Relaxed point defects in ThRuP8 (P-31c)

Each is one defect in a periodic cell, named by the atoms that it adds and removes. Nearby atoms may have rearranged, and its site needn't be the most stable one. Unless it was free, the lattice is the bulk crystal's, which may come from another functional.

La in place of one Th atom (LaP128Ru16Th15, charge -1), relaxed in r2SCAN:
160
Lattice="0 -11.6232 -9.5478 0 -11.6232 9.5478 -13.4213 0 -9.5478" pbc="T T T"
P -11.526 -11.14 -15.708
P -13.415 -15.51 -14.94
P -10.045 -9.679 -14.949
Ru -13.414 -11.638 -14.311
P -10.064 -13.56 -13.703
P -9.54 -15.561 -12.925
P -12.057 -13.015 -12.907
P -8.591 -12.109 -12.914
P -12.913 -9.746 -12.911
P -11.94 -6.307 -12.904
Th -10.077 -9.682 -11.947
P -11.434 -18.817 -10.958
P -10.583 -15.568 -10.961
P -8.073 -13.021 -10.951
P -7.238 -9.757 -10.956
P -11.534 -12.108 -10.944
P -4.827 -12.108 -10.95
P -11.421 -7.201 -10.937
P -8.176 -6.294 -10.942
P -10.066 -13.568 -10.167
P -3.358 -13.564 -10.164
P -6.708 -7.755 -10.169
Ru -10.05 -17.435 -9.555
Ru -6.715 -11.63 -9.549
Ru -10.062 -5.81 -9.541
P -13.404 -15.486 -8.924
P -6.699 -15.494 -8.929
P -10.06 -9.684 -8.93
P -3.378 -9.675 -8.923
P -9.526 -19.317 -8.161
P -8.693 -16.046 -8.151
P -1.903 -11.144 -8.171
P -12.042 -21.896 -8.139
P -5.239 -16.955 -8.141
P -11.924 -16.919 -8.137
P -12.898 -13.484 -8.14
P -6.176 -13.494 -8.138
P -8.598 -11.147 -8.141
P -12.056 -10.23 -8.144
P -5.367 -10.241 -8.146
P -9.533 -7.684 -8.137
P -2.878 -7.677 -8.134
P -11.949 -5.332 -8.145
P -8.709 -4.41 -8.14
P -12.909 -1.88 -8.149
Th -6.733 -19.366 -7.155
Th -10.07 -13.582 -7.159
Th -3.331 -13.541 -7.157
Th -13.418 -7.751 -7.158
Th -6.684 -7.741 -7.16
Th -10.084 -1.918 -7.159
P -8.058 -21.87 -6.178
P -10.541 -19.303 -6.183
P -1.474 -16.953 -6.181
P -8.179 -16.935 -6.174
P -11.428 -16.032 -6.161
P -4.713 -16.037 -6.186
P -7.233 -13.491 -6.179
P -0.509 -13.508 -6.167
P -11.533 -11.141 -6.183
P -4.845 -11.147 -6.182
P -1.382 -10.282 -6.19
P -8.069 -10.229 -6.183
P -10.585 -7.688 -6.177
P -3.889 -7.698 -6.155
P -8.185 -5.328 -6.184
P -11.422 -4.428 -6.182
P -4.729 -4.429 -6.176
P -7.239 -1.872 -6.179
P -6.703 -15.486 -5.394
P -10.062 -9.687 -5.393
P -3.359 -9.71 -5.403
P -6.72 -3.873 -5.396
Ru -10.055 -17.421 -4.764
Ru -3.359 -17.433 -4.78
Ru -13.42 -11.619 -4.779
Ru -6.717 -11.62 -4.773
Ru -10.064 -5.815 -4.779
Ru -3.372 -5.812 -4.766
Ru -6.706 -0.006 -4.772
P -6.714 -19.375 -4.152
P -10.067 -13.555 -4.154
P -3.356 -13.556 -4.153
P -6.711 -7.754 -4.156
P 0 -7.745 -4.139
P -6.188 -21.376 -3.37
P -8.701 -18.816 -3.36
P -1.999 -18.821 -3.38
P -5.242 -17.918 -3.376
P -9.545 -15.553 -3.366
P -2.835 -15.558 -3.378
P -12.063 -13.013 -3.373
P -5.351 -13.007 -3.367
P -8.598 -12.102 -3.364
P -1.877 -12.115 -3.36
P -6.187 -9.751 -3.37
P -12.899 -9.747 -3.383
P -8.703 -7.203 -3.371
P -1.987 -7.187 -3.358
P -11.945 -6.293 -3.376
P -5.241 -6.302 -3.361
P -2.841 -3.941 -3.365
P -5.347 -1.392 -3.366
Th -3.35 -21.307 -2.38
Th -6.714 -15.499 -2.388
Th -0.003 -15.504 -2.379
Th -10.076 -9.681 -2.377
Th -3.346 -9.684 -2.4
Th -6.712 -3.877 -2.389
Th -0.001 -3.882 -2.399
P -0.511 -21.372 -1.416
P -4.718 -18.82 -1.411
P -1.478 -17.927 -1.413
P -10.589 -15.562 -1.401
P -3.879 -15.557 -1.414
P -8.071 -13.01 -1.402
P -1.358 -13.017 -1.395
P -11.541 -12.11 -1.408
P -4.823 -12.102 -1.405
P -7.237 -9.753 -1.407
P -0.523 -9.75 -1.396
P -4.715 -7.208 -1.398
P -8.177 -6.3 -1.407
P -1.473 -6.291 -1.391
P -3.883 -3.942 -1.4
P -1.362 -1.397 -1.409
P -0.003 -19.371 -0.631
P -10.068 -13.559 -0.619
P -3.356 -13.558 -0.617
P -6.709 -7.756 -0.615
P 0 -7.747 -0.615
Ru -3.366 -17.422 -0.011
Ru -6.705 -11.62 0
Ru 0 -11.619 0.006
Ru -3.356 -5.815 0.006
Ru -0.007 -0.013 -0.01
P -6.718 -15.483 0.619
P -10.06 -9.704 0.627
P -3.357 -9.685 0.617
P -0.004 -3.883 0.617
P -5.245 -16.938 1.393
P -1.992 -16.028 1.379
P -6.184 -13.487 1.409
P -8.58 -11.146 1.404
P -1.89 -11.144 1.405
P -5.352 -10.226 1.405
P -2.832 -7.686 1.409
P -1.999 -4.424 1.405
La 0.001 -19.376 2.392
Th -3.346 -13.584 2.393
P -1.501 -16.914 3.358
P -0.519 -13.486 3.371
P -4.824 -11.145 3.364
P -1.364 -10.234 3.366
P -3.885 -7.687 3.368
P -0.014 -15.489 4.147
P -3.358 -9.687 4.154
P -3.356 -13.564 5.396
P -0.001 -7.745 5.391
P -1.882 -12.11 6.177
